Relaxed structures from a DFT study of the N vacancy at the threading screw (c-type) dislocation in AlN (P63mc)

They can include metastable forms and reference structures, such as a clean host or a free molecule. Learned potentials proposed many of the starting structures, and made any amorphous part.

The defect in the dipole's cell (Al336N335, charge -3), relaxed in r2SCAN:
671
Lattice="17.0646 -18.8737 2.4891 20.2065 18.8737 -2.4891 0 0 9.9566" pbc="T T T"
N 26.65 11.674 -1.432
N 17.387 11.681 -1.328
N 15.837 14.364 -1.338
N 20.471 11.696 -1.209
N 23.563 11.696 -1.245
N 18.919 14.408 -1.112
N 22.02 14.406 -1.066
Al 14.234 9.902 -1.009
Al 26.678 9.874 -0.882
Al 15.799 7.231 -0.804
Al 17.356 9.892 -0.758
Al 15.8 12.57 -0.83
N 20.451 17.11 -0.824
Al 25.116 7.19 -0.745
Al 20.458 9.895 -0.651
Al 23.568 9.892 -0.694
Al 25.132 12.581 -0.691
Al 18.897 7.196 -0.633
Al 22.003 7.201 -0.613
Al 18.908 12.593 -0.628
Al 22.02 12.59 -0.584
Al 17.336 4.509 -0.533
Al 23.549 4.513 -0.505
Al 17.334 15.286 -0.532
Al 20.44 4.503 -0.448
Al 20.461 15.283 -0.409
Al 18.885 1.814 -0.206
Al 21.986 1.81 -0.207
N 31.233 1.881 -0.149
N 4.914 4.521 -0.131
Al 17.305 -0.879 0.119
Al 23.499 -0.88 0.134
Al 1.802 0.888 0.058
Al 4.9 0.891 0.054
Al 35.952 0.879 0.094
N 9.316 2.107 0.092
N 7.975 4.637 0.075
Al 14.14 -0.912 0.244
Al 26.496 -0.856 0.225
Al 7.94 0.943 0.187
Al 32.745 0.916 0.168
N 32.816 4.509 0.15
Al 29.524 -1.083 0.396
N 9.597 7.229 0.406
Al 15.769 -3.582 0.51
Al 25.098 -3.553 0.55
Al 6.456 3.604 0.452
Al 11.022 1.468 0.59
N 11.145 4.529 0.591
N 29.668 4.489 0.646
N 11.16 9.911 0.563
N 29.76 -4.494 0.708
Al 12.682 -3.564 0.84
Al 31.289 3.498 0.816
Al 7.981 6.363 0.801
N 12.705 7.213 0.776
Al 26.63 -6.288 0.925
Al 9.443 3.776 0.851
N 28.183 7.196 0.871
N 14.267 9.891 0.892
N 7.977 -4.503 1.021
Al 28.128 -3.591 1.039
N 12.83 1.957 1.018
N 26.638 9.879 1.018
N 9.548 -1.773 1.114
N 31.25 -1.825 1.101
N 26.569 4.545 1.131
N 14.262 4.553 1.133
N 15.811 7.206 1.096
N 17.374 9.882 1.14
N 15.852 12.555 1.066
Al 11.135 -6.301 1.169
Al 11.112 6.311 1.178
N 25.065 7.213 1.151
N 20.454 9.898 1.249
N 23.543 9.906 1.207
N 25.103 12.599 1.211
Al 9.576 -9.006 1.305
Al 29.742 -6.273 1.286
N 4.912 -4.475 1.323
Al 29.774 6.26 1.251
N 18.895 7.181 1.266
N 21.978 7.203 1.288
Al 12.674 9.007 1.333
N 18.929 12.6 1.272
N 22.014 12.605 1.316
N 17.328 4.475 1.367
N 23.493 4.522 1.394
N 17.41 15.306 1.365
Al 8.024 -6.306 1.533
Al 9.566 -3.623 1.458
N 6.444 -1.771 1.491
N 27.897 1.882 1.463
N 20.418 4.482 1.452
Al 28.227 8.977 1.456
Al 14.25 11.681 1.484
N 20.483 15.305 1.489
Al 31.29 -3.598 1.595
N 3.36 -1.765 1.641
N 34.367 -1.745 1.588
N 15.733 1.753 1.619
N 24.905 1.876 1.572
Al 12.679 3.658 1.571
Al 28.14 3.685 1.635
Al 14.225 6.344 1.599
Al 26.645 6.327 1.641
Al 15.792 9.003 1.634
N 18.847 1.773 1.694
N 21.925 1.783 1.693
Al 25.107 8.996 1.717
Al 17.371 11.667 1.75
Al 26.664 11.652 1.652
Al 15.857 14.33 1.736
Al 17.328 6.296 1.832
Al 18.902 8.984 1.808
Al 22.003 9 1.838
Al 23.568 11.691 1.834
Al 6.485 -3.603 1.883
Al 15.753 3.608 1.947
Al 20.439 6.296 1.926
Al 23.538 6.321 1.872
Al 20.464 11.689 1.869
N 17.289 -0.929 2.015
N 20.395 -0.923 2
N 23.47 -0.919 2.035
N 26.379 -0.741 2
N 1.798 0.929 1.958
N 4.896 0.939 1.959
N 35.944 0.93 1.99
N 7.922 0.955 2.048
Al 25.061 3.666 1.977
Al 18.923 14.381 1.966
Al 22.025 14.383 2.012
Al 3.372 -3.594 2.053
Al 10.749 -0.826 2.055
Al 28.98 0.499 2.097
N 32.729 0.985 2.094
Al 18.866 3.603 2.097
Al 21.974 3.609 2.103
N 14.105 -0.956 2.164
Al 7.928 -0.877 2.154
Al 32.721 -0.906 2.206
Al 14.072 0.965 2.233
N 18.868 -14.372 2.306
N 18.871 -3.612 2.276
N 21.991 -3.61 2.292
Al 1.802 -0.905 2.346
Al 4.912 -0.904 2.298
Al 35.935 -0.908 2.338
N 10.878 0.897 2.285
Al 26.361 0.996 2.264
Al 20.471 17.074 2.251
N 15.741 -14.379 2.387
N 20.435 -6.291 2.449
N 15.754 -3.617 2.408
Al 17.286 0.911 2.361
Al 20.398 0.911 2.388
Al 23.472 0.923 2.371
N 6.471 3.634 2.358
N 17.315 -11.691 2.496
N 20.428 -11.67 2.473
N 18.876 -8.987 2.517
N 17.321 -6.302 2.498
N 25.137 -3.577 2.456
N 23.527 -11.624 2.601
N 15.768 -9.011 2.625
N 21.988 -8.961 2.558
N 23.562 -6.276 2.555
Al 3.352 1.786 2.643
N 14.196 -11.686 2.666
N 25.113 -8.958 2.749
N 14.216 -6.352 2.695
N 12.658 -3.709 2.738
Al 18.853 -1.78 2.686
Al 21.959 -1.778 2.698
Al 6.435 1.792 2.732
Al 34.366 1.762 2.729
N 9.555 3.693 2.704
N 31.254 3.659 2.718
N 8.028 6.336 2.7
Al 17.311 -15.298 2.842
Al 20.422 -15.29 2.828
N 26.689 -6.254 2.826
Al 15.73 -1.762 2.759
Al 25.104 -1.717 2.791
N 12.644 -9.003 2.873
Al 20.437 -4.472 2.926
Al 4.909 4.493 2.944
Al 14.19 -15.31 2.983
Al 18.877 -12.597 3.014
N 11.071 -11.688 2.97
Al 17.328 -4.479 2.98
Al 23.568 -4.447 3.014
N 28.333 -3.543 2.955
Al 9.505 1.826 2.971
Al 15.768 -12.608 3.107
Al 21.975 -12.575 3.066
Al 17.336 -9.905 3.135
Al 20.434 -9.878 3.104
Al 18.887 -7.182 3.075
Al 21.993 -7.157 3.107
N 11.09 -6.312 3.069
N 11.16 6.273 3.08
Al 23.528 -9.845 3.226
N 9.538 -8.995 3.203
Al 15.795 -7.216 3.195
N 29.809 -6.292 3.192
Al 14.25 -4.552 3.194
Al 31.278 1.873 3.194
Al 7.987 4.522 3.201
Al 32.857 4.491 3.199
N 29.736 6.305 3.152
N 12.712 8.976 3.234
Al 12.662 -12.608 3.343
Al 14.229 -9.907 3.31
Al 25.105 -7.146 3.294
Al 26.699 -4.41 3.319
N 9.425 -3.739 3.337
Al 12.727 -1.981 3.333
N 7.964 -6.334 3.434
N 28.194 8.987 3.356
N 14.289 11.66 3.384
Al 26.639 -9.856 3.487
Al 12.681 -7.214 3.47
N 31.459 -3.639 3.493
Al 28.976 -1.788 3.539
N 12.671 3.476 3.486
N 28.079 3.774 3.494
N 14.245 6.27 3.493
N 26.6 6.345 3.544
Al 9.57 7.199 3.477
N 15.818 8.97 3.533
Al 11.122 -9.912 3.605
Al 28.205 -7.16 3.61
N 25.084 9.004 3.617
Al 11.129 9.902 3.641
N 17.404 11.653 3.645
N 26.645 11.672 3.552
N 15.911 14.318 3.623
Al 11.104 -4.512 3.652
N 10.983 -1.435 3.695
N 29.552 1.211 3.659
Al 11.079 4.474 3.685
Al 29.759 4.513 3.727
N 17.348 6.269 3.731
N 18.92 8.968 3.707
N 22.004 8.991 3.739
N 23.562 11.703 3.735
Al 9.573 -7.214 3.822
Al 29.827 -4.512 3.798
N 6.44 -3.572 3.793
N 15.781 3.564 3.838
N 20.444 6.276 3.826
N 23.528 6.296 3.774
N 20.478 11.689 3.769
N 25.062 3.607 3.889
Al 12.66 7.193 3.867
Al 28.221 7.193 3.942
N 18.95 14.388 3.866
N 22.033 14.405 3.913
N 3.359 -3.568 3.952
N 7.931 -0.859 4.008
N 18.877 3.575 3.996
N 21.972 3.581 4.004
Al 14.235 9.879 3.975
Al 7.978 -4.591 4.143
Al 9.324 -2.053 4.149
N 32.924 -0.835 4.12
N 26.504 0.883 4.128
Al 26.671 9.877 4.1
Al 15.829 12.536 4.147
N 1.819 -0.873 4.245
N 4.9 -0.868 4.198
N 36.003 -0.871 4.232
N 14.117 0.862 4.162
Al 27.939 2.028 4.175
Al 14.183 4.478 4.177
Al 15.774 7.187 4.173
Al 25.092 7.224 4.24
Al 17.355 9.868 4.22
N 20.492 17.106 4.154
N 17.298 0.875 4.253
N 20.409 0.882 4.287
N 23.497 0.889 4.275
Al 26.612 4.597 4.265
Al 18.887 7.185 4.344
Al 20.455 9.889 4.328
Al 23.56 9.902 4.287
Al 25.132 12.588 4.289
Al 4.919 -4.496 4.402
Al 31.395 -1.88 4.38
Al 17.307 4.494 4.445
Al 21.993 7.201 4.368
Al 18.918 12.577 4.352
Al 22.021 12.591 4.396
Al 17.38 15.263 4.448
Al 12.476 1.735 4.469
N 3.39 1.817 4.544
Al 20.428 4.499 4.529
Al 23.532 4.513 4.474
Al 6.462 -1.795 4.615
N 18.881 -1.81 4.585
N 22.001 -1.808 4.597
N 6.524 1.821 4.635
Al 15.703 1.801 4.636
N 34.474 1.834 4.618
Al 20.478 15.28 4.569
N 17.311 -15.26 4.742
N 20.427 -15.254 4.729
Al 3.369 -1.8 4.722
N 15.788 -1.823 4.658
N 25.179 -1.797 4.709
Al 34.428 -1.798 4.651
Al 25.056 1.821 4.726
N 20.446 -4.493 4.828
Al 18.851 1.806 4.763
Al 21.965 1.812 4.779
N 9.703 1.905 4.828
N 4.942 4.51 4.847
N 14.185 -15.258 4.879
N 18.881 -12.574 4.914
N 17.329 -4.507 4.88
N 23.582 -4.483 4.918
N 15.762 -12.58 5.007
N 21.99 -12.558 4.967
N 17.334 -9.898 5.035
N 20.443 -9.874 5.005
N 18.89 -7.191 4.976
N 22.007 -7.173 5.009
Al 1.831 0.89 5.035
Al 4.948 0.888 5.042
N 31.55 2.061 5.011
Al 17.302 -17.095 5.144
N 23.553 -9.859 5.125
N 15.791 -7.232 5.094
N 14.258 -4.612 5.092
Al 17.334 -0.882 5.09
Al 20.44 -0.883 5.076
Al 23.573 -0.878 5.094
Al 8.154 0.944 5.121
Al 36.004 0.888 5.063
N 8.062 4.534 5.093
N 32.899 4.594 5.097
N 12.646 -12.559 5.236
N 14.213 -9.891 5.209
N 25.128 -7.178 5.193
N 26.722 -4.488 5.203
N 12.882 -2.067 5.173
Al 26.772 -0.901 5.244
Al 32.954 0.928 5.197
Al 14.274 -0.923 5.259
Al 18.87 -14.396 5.383
N 26.674 -9.878 5.386
N 12.655 -7.218 5.371
Al 18.889 -3.577 5.353
Al 22.005 -3.571 5.368
N 28.479 -1.772 5.391
Al 6.486 3.589 5.444
N 9.614 7.207 5.374
Al 15.756 -14.407 5.463
Al 20.428 -11.682 5.55
N 11.095 -9.895 5.505
N 28.247 -7.19 5.511
Al 20.441 -6.269 5.527
Al 15.783 -3.594 5.474
Al 25.13 -3.56 5.531
Al 29.879 1.35 5.509
N 11.16 9.89 5.539
Al 17.329 -11.703 5.573
Al 18.886 -8.984 5.594
Al 21.985 -8.963 5.636
Al 17.341 -6.287 5.572
Al 23.552 -6.257 5.631
N 11.086 -4.523 5.553
Al 11.173 -1.322 5.63
N 11.197 4.511 5.582
N 29.739 4.511 5.617
Al 14.225 -11.698 5.74
Al 23.52 -11.659 5.685
Al 15.794 -9.013 5.704
N 9.541 -7.21 5.722
N 29.872 -4.529 5.685
Al 25.091 -8.965 5.823
Al 14.265 -6.35 5.785
Al 9.585 3.544 5.778
Al 8.021 6.305 5.77
N 12.708 7.201 5.763
N 28.191 7.2 5.844
Al 26.657 -6.264 5.891
Al 12.77 -3.753 5.873
Al 28.256 -3.59 5.943
Al 31.423 3.702 5.85
N 14.268 9.881 5.873
Al 12.681 -9.008 5.95
N 7.98 -4.543 6.046
N 9.384 -1.931 5.966
N 28.082 1.911 6.009
N 26.65 9.896 6
N 15.866 12.52 6.042
Al 11.125 -11.694 6.054
Al 11.131 -6.311 6.133
N 14.28 4.508 6.061
N 15.815 7.195 6.068
N 25.083 7.208 6.14
N 17.381 9.868 6.118
N 26.621 4.537 6.164
Al 11.116 6.291 6.162
Al 29.781 6.273 6.233
N 18.905 7.178 6.244
N 20.462 9.893 6.229
N 23.551 9.907 6.187
N 25.114 12.609 6.188
Al 9.578 -9.002 6.281
Al 29.765 -6.295 6.29
N 4.916 -4.467 6.302
N 31.524 -1.9 6.262
N 17.344 4.482 6.347
N 21.993 7.191 6.268
Al 12.676 8.997 6.314
N 18.933 12.591 6.252
N 22.02 12.606 6.296
N 17.402 15.284 6.35
N 12.797 1.798 6.358
N 20.439 4.477 6.43
N 23.532 4.485 6.373
Al 28.233 8.982 6.434
Al 8.023 -6.333 6.532
Al 9.567 -3.654 6.499
N 6.486 -1.737 6.513
N 15.837 1.782 6.536
Al 14.244 11.679 6.456
N 20.485 15.303 6.468
Al 31.396 -3.704 6.602
N 3.384 -1.761 6.625
N 34.489 -1.783 6.55
N 25.107 1.77 6.616
Al 28.208 3.607 6.581
Al 12.703 3.655 6.551
Al 14.234 6.315 6.551
Al 26.667 6.325 6.643
Al 15.793 8.994 6.609
Al 26.685 11.682 6.629
N 18.89 1.775 6.664
N 21.987 1.776 6.678
Al 25.118 9 6.698
Al 17.378 11.652 6.731
Al 15.863 14.28 6.731
Al 29.984 -1.037 6.785
Al 17.336 6.299 6.811
Al 23.557 6.3 6.848
Al 18.909 8.979 6.787
Al 22.013 8.994 6.817
Al 20.471 11.686 6.848
Al 23.578 11.695 6.812
Al 6.493 -3.592 6.861
N 1.838 0.931 6.936
N 4.953 0.941 6.938
Al 15.777 3.615 6.921
Al 20.449 6.293 6.905
Al 18.924 14.376 6.945
N 17.347 -17.056 7.041
Al 3.381 -3.591 7.035
N 17.329 -0.926 6.996
N 20.432 -0.921 6.975
N 23.539 -0.928 6.985
N 36.019 0.931 6.967
N 8.158 1.006 7.038
Al 25.111 3.613 6.959
Al 22.032 14.385 6.99
Al 8.112 -0.917 7.112
N 14.259 -0.933 7.129
Al 11.602 0.606 7.127
N 30.14 0.688 7.117
N 32.995 0.926 7.056
Al 18.885 3.604 7.071
Al 21.997 3.602 7.087
N 26.686 -0.946 7.173
Al 32.939 -0.91 7.201
Al 14.373 0.904 7.235
Al 26.766 0.966 7.234
Al 20.471 17.072 7.232
N 18.886 -14.372 7.284
N 18.883 -3.611 7.254
N 21.997 -3.611 7.269
Al 1.829 -0.903 7.327
Al 4.946 -0.9 7.285
Al 35.995 -0.908 7.318
Al 17.35 0.916 7.341
Al 23.559 0.909 7.346
N 6.496 3.636 7.339
N 15.771 -14.367 7.364
N 20.438 -6.294 7.427
N 15.772 -3.62 7.38
N 25.118 -3.626 7.423
Al 20.441 0.912 7.364
N 17.326 -11.686 7.474
N 20.439 -11.676 7.452
N 18.882 -8.989 7.495
N 21.992 -8.977 7.536
N 17.328 -6.303 7.474
N 23.553 -6.294 7.532
N 14.218 -11.659 7.641
N 23.549 -11.663 7.582
N 15.777 -9.002 7.604
N 11.165 -1.11 7.607
Al 3.387 1.788 7.618
N 25.107 -8.991 7.721
N 14.229 -6.34 7.685
N 12.696 -3.721 7.74
Al 18.882 -1.779 7.665
Al 21.99 -1.775 7.669
Al 25.088 -1.762 7.749
Al 6.515 1.782 7.669
Al 34.46 1.773 7.742
N 31.309 3.626 7.701
N 9.612 3.705 7.679
N 8.037 6.352 7.662
Al 17.332 -15.295 7.82
Al 20.441 -15.291 7.805
N 26.656 -6.338 7.785
N 28.205 -3.761 7.801
Al 15.786 -1.781 7.772
N 12.65 -8.995 7.851
Al 20.441 -4.473 7.905
Al 4.923 4.488 7.926
Al 14.227 -15.292 7.953
Al 18.885 -12.597 7.993
Al 21.986 -12.588 8.048
N 11.087 -11.672 7.957
N 11.094 -6.3 8.035
Al 17.339 -4.483 7.955
Al 23.549 -4.466 8.001
Al 31.34 1.721 7.952
Al 15.78 -12.598 8.082
Al 17.34 -9.902 8.114
Al 20.436 -9.885 8.083
Al 18.89 -7.184 8.054
Al 21.989 -7.171 8.087
Al 12.718 -1.887 8.102
Al 8.009 4.546 8.137
N 29.73 6.241 8.134
N 11.159 6.321 8.063
Al 23.53 -9.877 8.203
N 9.542 -8.981 8.183
Al 15.803 -7.21 8.18
N 29.791 -6.308 8.185
Al 14.273 -4.539 8.212
Al 9.549 1.962 8.225
Al 32.873 4.464 8.213
N 12.714 8.997 8.213
Al 12.697 -12.561 8.332
Al 14.238 -9.891 8.291
Al 25.08 -7.192 8.272
Al 26.618 -4.539 8.287
Al 28.075 -1.991 8.284
N 28.198 8.966 8.335
Al 12.685 -7.206 8.444
N 8.001 -6.281 8.427
N 9.571 -3.555 8.394
N 12.813 3.77 8.408
N 14.274 11.685 8.355
Al 26.638 -9.878 8.461
N 31.455 -3.784 8.47
N 29.838 -1.514 8.549
N 28.176 3.446 8.507
N 14.291 6.343 8.453
N 26.642 6.273 8.534
Al 9.565 7.215 8.459
N 15.826 9.003 8.509
Al 11.126 -9.899 8.587
Al 28.191 -7.185 8.591
N 25.098 8.984 8.594
Al 11.125 9.904 8.619
Al 11.163 -4.516 8.651
N 11.282 1.359 8.709
Al 29.786 4.416 8.705
Al 11.134 4.536 8.656
N 17.359 6.286 8.713
N 23.538 6.288 8.744
N 18.92 8.98 8.687
N 22.007 8.991 8.716
Al 9.586 -7.201 8.811
Al 29.747 -4.493 8.766
N 6.466 -3.555 8.752
N 15.808 3.588 8.832
N 25.067 3.591 8.847
N 20.451 6.28 8.804
Al 12.677 7.218 8.832
N 3.372 -3.567 8.933
Al 28.235 7.167 8.93
N 8.109 -0.844 9.018
N 18.895 3.58 8.97
N 21.984 3.582 8.985
Al 8.053 -4.49 9.095
Al 9.822 -1.743 9.096
N 32.918 -0.902 9.075
N 14.345 0.873 9.08
N 26.64 0.893 9.141
Al 31.468 -2.041 9.187
N 1.825 -0.876 9.227
N 4.941 -0.869 9.178
N 35.993 -0.88 9.22
N 17.352 0.884 9.241
N 23.519 0.875 9.236
Al 12.939 2.058 9.155
Al 26.68 4.473 9.202
Al 14.271 4.609 9.188
N 20.428 0.883 9.261
Al 4.946 -4.485 9.377
Al 6.555 -1.789 9.542
N 3.352 1.819 9.517
N 18.854 -1.81 9.564
N 21.952 -1.81 9.566
N 25.003 -1.835 9.62
Al 34.417 -1.806 9.643
Al 28.249 1.713 9.577
N 6.43 1.842 9.56
Al 25.09 1.833 9.642
N 34.384 1.8 9.645
N 17.331 -15.256 9.722
N 20.445 -15.253 9.706
Al 3.391 -1.799 9.696
N 15.733 -1.813 9.672
Al 15.797 1.816 9.679
N 20.431 -4.494 9.806
N 14.216 -15.256 9.859
N 18.884 -12.571 9.893
N 21.994 -12.562 9.948
N 17.311 -4.502 9.859
N 23.554 -4.496 9.903
N 15.767 -12.574 9.984
N 17.328 -9.89 10.015
N 20.439 -9.875 9.984
N 18.88 -7.189 9.956
N 21.996 -7.177 9.988
N 12.6 -1.883 9.966
Al 17.343 -17.09 10.126
N 23.546 -9.863 10.102
N 15.772 -7.212 10.078
N 14.207 -4.54 10.102
N 27.893 -2.013 10.111
Al 20.411 -0.881 10.056
N 12.654 -12.578 10.23
N 14.209 -9.891 10.19
N 25.105 -7.201 10.174
N 26.648 -4.561 10.192
N 12.643 -7.215 10.344
Al 18.875 -3.576 10.332
Al 21.986 -3.57 10.348
Al 15.771 -14.398 10.441
Al 18.883 -14.393 10.362
N 26.667 -9.872 10.363
Al 20.431 -11.682 10.529
N 11.09 -9.909 10.486
N 28.226 -7.198 10.492
Al 20.434 -6.269 10.505
N 11.078 -4.524 10.543
Al 17.33 -11.698 10.552
Al 18.882 -8.982 10.573
Al 21.981 -8.964 10.613
Al 17.331 -6.282 10.554
Al 23.542 -6.262 10.61
Al 14.227 -11.7 10.725
Al 23.523 -11.658 10.657
Al 15.785 -9.002 10.684
N 9.545 -7.209 10.709
Al 25.082 -8.971 10.804
Al 14.234 -6.312 10.759
Al 12.675 -9.008 10.929
Al 11.116 -11.719 11.029
N 17.308 -17.063 12.027
